Relaxed structures from a DFT study of Mo(C6H6)2 adsorbed on TiN(111), with a full layer of O in the places of the next N, and H on one O in three

They can include metastable forms and reference structures, such as a clean host or a free molecule. Learned potentials proposed many of the starting structures, and made any amorphous part.

A slab (C12H16MoN36O24Ti48), relaxed in r2SCAN+rVV10 with the first 48 atoms held:
137
Lattice="10.3475 0 0 -5.1737 8.9612 0 0 0 31" pbc="T T F"
O 1.725 0 5
O 6.898 0 5
O -0.862 1.494 5
O 4.311 1.494 5
O 1.725 2.987 5
O 6.898 2.987 5
O -0.862 4.481 5
O 4.311 4.481 5
O -3.449 5.974 5
O 1.725 5.974 5
O -0.862 7.468 5
O 4.311 7.468 5
Ti 3.449 0 5.95
Ti 8.623 0 5.95
Ti 0.862 1.494 5.95
Ti 6.036 1.494 5.95
Ti -1.725 2.987 5.95
Ti 3.449 2.987 5.95
Ti 0.862 4.481 5.95
Ti 6.036 4.481 5.95
Ti -1.725 5.974 5.95
Ti 3.449 5.974 5.95
Ti -4.311 7.468 5.95
Ti 0.862 7.468 5.95
N 0 0 7.17
N 5.174 0 7.17
N 2.587 1.494 7.17
N 7.761 1.494 7.17
N 0 2.987 7.17
N 5.174 2.987 7.17
N -2.587 4.481 7.17
N 2.587 4.481 7.17
N 0 5.974 7.17
N 5.174 5.974 7.17
N -2.587 7.468 7.17
N 2.587 7.468 7.17
Ti 1.725 0 8.389
Ti 6.898 0 8.389
Ti -0.862 1.494 8.389
Ti 4.311 1.494 8.389
Ti 1.725 2.987 8.389
Ti 6.898 2.987 8.389
Ti -0.862 4.481 8.389
Ti 4.311 4.481 8.389
Ti -3.449 5.974 8.389
Ti 1.725 5.974 8.389
Ti -0.862 7.468 8.389
Ti 4.311 7.468 8.389
N 0.861 1.497 9.616
N 6.034 1.498 9.617
N -1.721 2.988 9.616
N 3.454 2.987 9.617
N 0.86 4.477 9.613
N 6.033 4.476 9.614
N -1.726 5.978 9.616
N 3.448 5.978 9.617
N -4.307 7.468 9.616
N 0.866 7.469 9.616
N -1.727 8.958 9.613
N 3.447 8.958 9.613
Ti 5.171 0 10.841
Ti 10.346 -0.001 10.838
Ti 2.588 1.492 10.84
Ti 7.76 1.492 10.84
Ti 2.586 4.48 10.84
Ti 7.759 4.48 10.84
Ti 0 5.973 10.838
Ti 5.175 5.973 10.84
Ti 0.002 2.988 10.855
Ti 5.175 2.99 10.859
Ti -2.586 7.469 10.857
Ti 2.587 7.47 10.856
N -0.86 1.502 12.067
N 4.315 1.499 12.072
N 1.712 2.989 12.069
N 6.885 2.987 12.072
N -0.856 4.47 12.069
N 4.319 4.469 12.072
N -3.446 5.98 12.067
N 1.731 5.981 12.067
N -0.875 7.47 12.067
N 4.299 7.468 12.069
N -3.441 8.951 12.067
N 1.733 8.95 12.069
Ti 0.899 1.427 13.239
Ti 3.368 2.985 13.25
Ti -1.691 5.915 13.242
Ti 0.787 7.466 13.239
Ti 5.968 7.467 13.243
Ti 3.487 0.064 13.267
Ti 8.666 0.072 13.258
Ti 6.075 1.421 13.25
Ti 8.542 2.987 13.251
Ti 0.903 4.554 13.258
Ti 6.078 4.553 13.262
Ti 3.49 5.904 13.251
O 2.581 1.489 14.278
O 7.759 1.489 14.275
O -2.586 4.478 14.278
O 2.584 4.477 14.275
O -0.002 5.97 14.266
O 5.171 5.974 14.279
O -0.001 8.953 14.28
O 5.172 8.959 14.266
O -0.001 2.985 14.387
O 5.171 2.981 14.387
O -2.59 7.462 14.398
O 2.586 7.465 14.388
H 5.161 2.966 15.349
H 0.001 2.977 15.35
H -2.601 7.45 15.376
H 2.578 7.463 15.351
H 1.587 0.527 16.168
H -1.633 5.388 16.244
H 5.465 7.342 16.247
H -0.346 7.54 16.168
C 1.356 0.065 17.12
C -0.645 7.119 17.12
C -1.374 5.902 17.163
C 5.797 7.812 17.165
C 1.798 0.67 18.321
H 2.373 1.588 18.284
Mo -2.579 7.494 18.309
C -0.317 7.791 18.322
H 0.225 8.728 18.287
H -2.345 4.44 18.439
C -1.775 5.361 18.408
H 4.962 6.27 18.443
C 5.508 7.205 18.411
C 1.503 0.067 19.57
C -1.442 6.03 19.613
C -0.711 7.245 19.57
C -4.403 7.815 19.614
H 1.853 0.522 20.489
H -0.472 7.765 20.49
H -1.759 5.623 20.565
H 5.735 7.345 20.568

A slab (C12H16MoN36O24Ti48), relaxed in r2SCAN+rVV10 with the first 48 atoms held:
137
Lattice="10.3475 0 0 -5.1737 8.9612 0 0 0 31" pbc="T T F"
O 1.725 0 5
O 6.898 0 5
O -0.862 1.494 5
O 4.311 1.494 5
O 1.725 2.987 5
O 6.898 2.987 5
O -0.862 4.481 5
O 4.311 4.481 5
O -3.449 5.974 5
O 1.725 5.974 5
O -0.862 7.468 5
O 4.311 7.468 5
Ti 3.449 0 5.95
Ti 8.623 0 5.95
Ti 0.862 1.494 5.95
Ti 6.036 1.494 5.95
Ti -1.725 2.987 5.95
Ti 3.449 2.987 5.95
Ti 0.862 4.481 5.95
Ti 6.036 4.481 5.95
Ti -1.725 5.974 5.95
Ti 3.449 5.974 5.95
Ti -4.311 7.468 5.95
Ti 0.862 7.468 5.95
N 0 0 7.17
N 5.174 0 7.17
N 2.587 1.494 7.17
N 7.761 1.494 7.17
N 0 2.987 7.17
N 5.174 2.987 7.17
N -2.587 4.481 7.17
N 2.587 4.481 7.17
N 0 5.974 7.17
N 5.174 5.974 7.17
N -2.587 7.468 7.17
N 2.587 7.468 7.17
Ti 1.725 0 8.389
Ti 6.898 0 8.389
Ti -0.862 1.494 8.389
Ti 4.311 1.494 8.389
Ti 1.725 2.987 8.389
Ti 6.898 2.987 8.389
Ti -0.862 4.481 8.389
Ti 4.311 4.481 8.389
Ti -3.449 5.974 8.389
Ti 1.725 5.974 8.389
Ti -0.862 7.468 8.389
Ti 4.311 7.468 8.389
N 0.861 1.497 9.616
N 6.034 1.498 9.617
N -1.721 2.988 9.617
N 3.454 2.987 9.617
N 0.86 4.477 9.613
N 6.034 4.476 9.614
N -1.726 5.978 9.616
N 3.448 5.978 9.617
N -4.307 7.468 9.616
N 0.866 7.469 9.616
N -1.727 8.958 9.613
N 3.447 8.958 9.613
Ti 5.171 0.001 10.841
Ti 10.346 -0.001 10.838
Ti 2.588 1.492 10.84
Ti 7.761 1.492 10.84
Ti 2.586 4.48 10.84
Ti 7.759 4.48 10.84
Ti 0 5.972 10.838
Ti 5.174 5.973 10.84
Ti 0.002 2.988 10.855
Ti 5.175 2.99 10.859
Ti -2.586 7.469 10.857
Ti 2.587 7.47 10.855
N -0.86 1.503 12.067
N 4.315 1.5 12.073
N 1.712 2.989 12.069
N 6.885 2.987 12.072
N -0.856 4.47 12.069
N 4.319 4.469 12.072
N -3.445 5.981 12.066
N 1.731 5.981 12.067
N -0.875 7.47 12.067
N 4.299 7.468 12.069
N -3.441 8.951 12.067
N 1.733 8.951 12.069
Ti 0.899 1.427 13.239
Ti -1.691 5.916 13.242
Ti 0.786 7.467 13.239
Ti 5.968 7.467 13.243
Ti 3.487 0.064 13.267
Ti 8.666 0.072 13.259
Ti 6.075 1.422 13.251
Ti 3.368 2.985 13.251
Ti 8.542 2.988 13.251
Ti 0.903 4.554 13.259
Ti 6.078 4.554 13.261
Ti 3.49 5.904 13.251
O 2.58 1.489 14.279
O 7.76 1.49 14.275
O -2.586 4.478 14.278
O 2.584 4.478 14.275
O -0.001 5.971 14.266
O 5.171 5.974 14.278
O 0 8.953 14.28
O 5.172 8.959 14.267
O -0.001 2.985 14.387
O 5.172 2.984 14.387
O -2.59 7.462 14.398
O 2.585 7.465 14.388
H 5.169 2.979 15.349
H 0.002 2.971 15.35
H -2.596 7.448 15.376
H 2.573 7.461 15.35
H 1.575 0.493 16.178
H -1.609 5.392 16.214
H 5.46 7.303 16.235
H -0.334 7.551 16.203
C 1.341 0.024 17.126
C -1.366 5.887 17.147
C -0.643 7.107 17.142
C 5.786 7.768 17.159
C 1.775 0.621 18.334
H 2.345 1.542 18.306
Mo -2.595 7.448 18.311
H -2.35 4.393 18.374
C -1.784 5.316 18.373
H 4.949 6.214 18.421
C 5.492 7.151 18.398
C -0.335 7.753 18.364
H 0.204 8.693 18.358
C 1.474 0.009 19.576
C -1.471 5.958 19.597
C -0.745 7.177 19.593
C -4.428 7.753 19.608
H 1.816 0.459 20.5
H -1.8 5.529 20.536
H -0.522 7.677 20.527
H 5.706 7.276 20.557

A slab (C12H16MoN36O24Ti48), relaxed in r2SCAN+rVV10 with the first 48 atoms held:
137
Lattice="10.3475 0 0 -5.1737 8.9612 0 0 0 31" pbc="T T F"
O 1.725 0 5
O 6.898 0 5
O -0.862 1.494 5
O 4.311 1.494 5
O 1.725 2.987 5
O 6.898 2.987 5
O -0.862 4.481 5
O 4.311 4.481 5
O -3.449 5.974 5
O 1.725 5.974 5
O -0.862 7.468 5
O 4.311 7.468 5
Ti 3.449 0 5.95
Ti 8.623 0 5.95
Ti 0.862 1.494 5.95
Ti 6.036 1.494 5.95
Ti -1.725 2.987 5.95
Ti 3.449 2.987 5.95
Ti 0.862 4.481 5.95
Ti 6.036 4.481 5.95
Ti -1.725 5.974 5.95
Ti 3.449 5.974 5.95
Ti -4.311 7.468 5.95
Ti 0.862 7.468 5.95
N 0 0 7.17
N 5.174 0 7.17
N 2.587 1.494 7.17
N 7.761 1.494 7.17
N 0 2.987 7.17
N 5.174 2.987 7.17
N -2.587 4.481 7.17
N 2.587 4.481 7.17
N 0 5.974 7.17
N 5.174 5.974 7.17
N -2.587 7.468 7.17
N 2.587 7.468 7.17
Ti 1.725 0 8.389
Ti 6.898 0 8.389
Ti -0.862 1.494 8.389
Ti 4.311 1.494 8.389
Ti 1.725 2.987 8.389
Ti 6.898 2.987 8.389
Ti -0.862 4.481 8.389
Ti 4.311 4.481 8.389
Ti -3.449 5.974 8.389
Ti 1.725 5.974 8.389
Ti -0.862 7.468 8.389
Ti 4.311 7.468 8.389
N 0.86 1.498 9.615
N 6.034 1.498 9.616
N -1.721 2.988 9.616
N 3.453 2.988 9.616
N 0.86 4.478 9.614
N 6.035 4.478 9.615
N -1.726 5.978 9.616
N 3.447 5.978 9.616
N -4.307 7.468 9.616
N 0.866 7.468 9.617
N -1.727 8.957 9.614
N 3.447 8.958 9.613
Ti 0.001 -0.001 10.836
Ti 5.174 0 10.84
Ti 2.585 1.492 10.837
Ti 7.758 1.493 10.838
Ti -2.585 4.48 10.843
Ti 2.587 4.481 10.839
Ti -0.002 5.972 10.843
Ti 5.172 5.974 10.841
Ti 0.001 2.99 10.857
Ti 5.174 2.99 10.856
Ti -2.586 7.469 10.857
Ti 2.587 7.47 10.856
N -0.858 1.503 12.066
N 4.317 1.501 12.065
N 1.71 2.988 12.067
N 6.886 2.988 12.072
N -0.856 4.469 12.073
N 4.32 4.472 12.069
N -3.444 5.982 12.071
N 1.728 5.982 12.071
N -0.875 7.467 12.072
N 4.299 7.465 12.066
N -3.443 8.95 12.068
N 1.728 8.95 12.068
Ti 8.66 0.065 13.239
Ti 0.902 1.425 13.248
Ti 3.374 2.987 13.234
Ti 5.955 7.469 13.246
Ti 3.489 0.071 13.253
Ti 6.077 1.424 13.252
Ti 8.547 2.993 13.254
Ti 0.895 4.549 13.261
Ti 6.076 4.553 13.261
Ti -1.684 5.904 13.254
Ti 3.489 5.904 13.253
Ti 0.781 7.469 13.254
O 5.168 0 14.278
O 2.587 1.494 14.27
O 7.759 1.49 14.269
O 2.586 4.477 14.27
O 7.757 4.478 14.279
O -0.001 5.972 14.28
O 5.171 5.976 14.278
O 5.168 8.959 14.27
O 0.002 2.975 14.399
O 5.167 2.984 14.387
O -2.591 7.468 14.388
O 2.588 7.469 14.388
H 0.037 2.899 15.366
H 5.146 2.981 15.35
H -2.592 7.459 15.351
H 2.593 7.482 15.351
H 9.057 1.258 16.015
H 2.11 3.213 16.016
H 5.182 8.239 16.747
H 3.175 1.102 16.758
C 9.251 1.108 17.067
C 2.137 2.973 17.069
C 2.77 1.782 17.499
C 4.794 8.924 17.492
H 8.219 2.913 17.68
H 1.083 4.768 17.672
C 8.755 2.034 18.018
C 1.577 3.866 18.014
Mo 0.658 1.798 18.392
C 2.854 1.489 18.883
C 5.006 8.699 18.874
H 3.33 0.575 19.218
H 5.562 7.829 19.205
C 8.968 1.812 19.4
C 1.658 3.574 19.398
C 9.677 0.66 19.827
C 2.302 2.388 19.831
H 8.601 2.523 20.13
H 1.222 4.249 20.124
H 9.855 0.494 20.883
H 2.355 2.155 20.888

A slab (C12H16MoN36O24Ti48), relaxed in rev-vdW-DF2 with the first 48 atoms held:
137
Lattice="10.362 0 0 -5.181 8.9737 0 0 0 31.0434" pbc="T T F"
O 1.727 0 5.007
O 6.908 0 5.007
O -0.863 1.496 5.007
O 4.317 1.496 5.007
O 1.727 2.991 5.007
O 6.908 2.991 5.007
O -0.863 4.487 5.007
O 4.317 4.487 5.007
O -3.454 5.982 5.007
O 1.727 5.982 5.007
O -0.863 7.479 5.007
O 4.317 7.479 5.007
Ti 3.454 0 5.958
Ti 8.635 0 5.958
Ti 0.863 1.496 5.958
Ti 6.045 1.496 5.958
Ti -1.727 2.991 5.958
Ti 3.454 2.991 5.958
Ti 0.863 4.487 5.958
Ti 6.045 4.487 5.958
Ti -1.727 5.982 5.958
Ti 3.454 5.982 5.958
Ti -4.317 7.479 5.958
Ti 0.863 7.479 5.958
N 0 0 7.18
N 5.181 0 7.18
N 2.591 1.496 7.18
N 7.772 1.496 7.18
N 0 2.991 7.18
N 5.181 2.991 7.18
N -2.591 4.487 7.18
N 2.591 4.487 7.18
N 0 5.982 7.18
N 5.181 5.982 7.18
N -2.591 7.479 7.18
N 2.591 7.479 7.18
Ti 1.727 0 8.401
Ti 6.908 0 8.401
Ti -0.863 1.496 8.401
Ti 4.317 1.496 8.401
Ti 1.727 2.991 8.401
Ti 6.908 2.991 8.401
Ti -0.863 4.487 8.401
Ti 4.317 4.487 8.401
Ti -3.454 5.982 8.401
Ti 1.727 5.982 8.401
Ti -0.863 7.479 8.401
Ti 4.317 7.479 8.401
N 0.863 1.5 9.629
N 6.042 1.5 9.63
N -1.723 2.992 9.63
N 3.459 2.992 9.63
N 0.862 4.484 9.627
N 6.042 4.483 9.628
N -1.729 5.986 9.629
N 3.453 5.987 9.63
N -4.314 7.479 9.629
N 0.867 7.479 9.629
N -1.729 8.971 9.627
N 3.452 8.971 9.627
Ti 5.179 0.001 10.855
Ti 10.361 0 10.852
Ti 2.592 1.495 10.855
Ti 7.771 1.495 10.855
Ti 0.002 2.993 10.871
Ti 5.182 2.994 10.875
Ti 2.59 4.486 10.855
Ti 7.77 4.487 10.854
Ti 0 5.981 10.852
Ti 5.181 5.981 10.854
Ti -2.59 7.48 10.871
Ti 2.591 7.481 10.871
N -0.861 1.505 12.082
N 4.321 1.503 12.087
N 1.715 2.993 12.084
N 6.894 2.992 12.087
N -0.857 4.476 12.084
N 4.325 4.476 12.088
N -3.45 5.989 12.08
N 1.734 5.99 12.082
N -0.876 7.481 12.081
N 4.305 7.479 12.084
N -3.446 8.964 12.081
N 1.735 8.964 12.084
Ti 3.491 0.064 13.281
Ti 8.678 0.072 13.275
Ti 0.901 1.429 13.256
Ti 6.083 1.424 13.269
Ti 3.373 2.989 13.269
Ti 8.554 2.992 13.268
Ti 0.905 4.56 13.275
Ti 6.087 4.56 13.278
Ti -1.693 5.924 13.257
Ti 3.495 5.913 13.268
Ti 0.787 7.478 13.257
Ti 5.977 7.478 13.258
O 2.583 1.491 14.308
O 7.771 1.492 14.303
O -2.589 4.486 14.306
O 2.588 4.484 14.303
O -0.002 5.981 14.294
O 5.179 5.984 14.307
O -0.001 8.965 14.308
O 5.18 8.972 14.294
O -0.001 2.989 14.412
O 5.179 2.989 14.413
O -2.593 7.474 14.42
O 2.589 7.476 14.412
H 0.003 2.976 15.385
H 5.176 2.984 15.385
H -2.601 7.46 15.407
H 2.576 7.473 15.385
H 1.594 0.523 16.252
H -1.619 5.399 16.266
H 5.471 7.337 16.278
H -0.33 7.568 16.268
C 1.35 0.039 17.2
C -1.376 5.894 17.209
C -0.646 7.117 17.211
C 5.796 7.794 17.214
C 1.782 0.622 18.421
H 2.36 1.548 18.407
H -2.378 4.39 18.429
C -1.803 5.319 18.435
C 5.495 7.16 18.449
Mo -2.604 7.457 18.38
C -0.343 7.76 18.441
H 0.202 8.706 18.44
H 4.946 6.216 18.456
C -1.494 5.958 19.668
C -0.763 7.179 19.67
C -4.442 7.747 19.673
C -3.708 8.966 19.659
H 1.816 0.434 20.597
H -1.833 5.524 20.61
H 5.7 7.255 20.623
H -0.541 7.68 20.615

A slab (C12H16MoN36O24Ti48), relaxed in vdW-DF2 with the first 48 atoms held:
137
Lattice="10.6041 0 0 -5.3021 9.1834 0 0 0 31.7688" pbc="T T F"
O 1.768 0 5.124
O 7.069 0 5.124
O -0.883 1.531 5.124
O 4.418 1.531 5.124
O 1.768 3.061 5.124
O 7.069 3.061 5.124
O -0.883 4.592 5.124
O 4.418 4.592 5.124
O -3.535 6.122 5.124
O 1.768 6.122 5.124
O -0.883 7.653 5.124
O 4.418 7.653 5.124
Ti 3.534 0 6.098
Ti 8.837 0 6.098
Ti 0.883 1.531 6.098
Ti 6.186 1.531 6.098
Ti -1.768 3.061 6.098
Ti 3.534 3.061 6.098
Ti 0.883 4.592 6.098
Ti 6.186 4.592 6.098
Ti -1.768 6.122 6.098
Ti 3.534 6.122 6.098
Ti -4.418 7.653 6.098
Ti 0.883 7.653 6.098
N 0 0 7.348
N 5.302 0 7.348
N 2.651 1.531 7.348
N 7.953 1.531 7.348
N 0 3.061 7.348
N 5.302 3.061 7.348
N -2.651 4.592 7.348
N 2.651 4.592 7.348
N 0 6.122 7.348
N 5.302 6.122 7.348
N -2.651 7.653 7.348
N 2.651 7.653 7.348
Ti 1.768 0 8.597
Ti 7.069 0 8.597
Ti -0.883 1.531 8.597
Ti 4.418 1.531 8.597
Ti 1.768 3.061 8.597
Ti 7.069 3.061 8.597
Ti -0.883 4.592 8.597
Ti 4.418 4.592 8.597
Ti -3.535 6.122 8.597
Ti 1.768 6.122 8.597
Ti -0.883 7.653 8.597
Ti 4.418 7.653 8.597
N -1.77 9.18 9.85
N 0.882 1.535 9.852
N 6.184 1.536 9.854
N -1.763 3.062 9.853
N 3.54 3.062 9.854
N 0.882 4.587 9.85
N 6.183 4.587 9.851
N -1.769 6.127 9.852
N 3.533 6.127 9.853
N -4.414 7.653 9.852
N 0.888 7.654 9.852
N 3.532 9.18 9.85
Ti 5.3 0.001 11.099
Ti 2.652 1.529 11.1
Ti 7.952 1.529 11.101
Ti 0.002 3.064 11.132
Ti 5.304 3.065 11.136
Ti 2.65 4.59 11.1
Ti 7.952 4.591 11.099
Ti 0 6.12 11.096
Ti 5.302 6.121 11.099
Ti -2.649 7.656 11.131
Ti 2.652 7.656 11.132
Ti 5.3 9.182 11.096
N -0.882 1.538 12.364
N 4.422 1.537 12.369
N 1.757 3.063 12.367
N 7.058 3.062 12.37
N -0.878 4.582 12.365
N 4.425 4.582 12.37
N -3.532 6.127 12.362
N 1.773 6.128 12.364
N -0.894 7.655 12.362
N 4.407 7.653 12.365
N -3.527 9.176 12.362
N 1.774 9.175 12.367
Ti 3.58 0.08 13.593
Ti 8.888 0.085 13.59
Ti 6.232 1.448 13.581
Ti 0.929 1.453 13.567
Ti 3.44 3.06 13.581
Ti 8.742 3.064 13.581
Ti 0.932 4.678 13.589
Ti 6.236 4.677 13.592
Ti 3.584 6.042 13.581
Ti -1.725 6.051 13.566
Ti 0.795 7.653 13.566
Ti 6.103 7.654 13.565
O 2.644 1.525 14.619
O 7.953 1.527 14.614
O -2.648 4.593 14.618
O 2.648 4.59 14.614
O -0.002 6.121 14.605
O 5.302 6.124 14.617
O -0.002 9.175 14.618
O 5.302 9.18 14.606
O -0.001 3.06 14.726
O 5.301 3.059 14.727
O -2.653 7.649 14.724
O 2.65 7.651 14.726
H 0.003 3.047 15.696
H 5.298 3.053 15.697
H -2.66 7.637 15.703
H 2.638 7.648 15.696
H 1.442 0.449 16.694
H -1.487 5.556 16.732
H 5.601 7.393 16.71
H -0.351 7.798 16.656
C -1.266 6.085 17.649
C -0.622 7.357 17.605
C 5.894 7.863 17.639
C -4.062 9.133 17.631
H 2.12 1.523 18.85
Mo -2.654 7.626 18.814
C -0.336 8.052 18.814
H 0.146 9.021 18.777
C 1.622 0.562 18.859
H -2.114 4.548 18.934
C -1.62 5.51 18.902
H 5.146 6.238 18.878
C 5.631 7.206 18.875
C -1.328 6.203 20.114
C -0.685 7.475 20.07
C 6.009 7.82 20.105
C -3.949 9.091 20.097
H 1.644 0.372 21.03
H 5.81 7.32 21.044
H -0.469 8.004 20.989
H -1.599 5.766 21.067
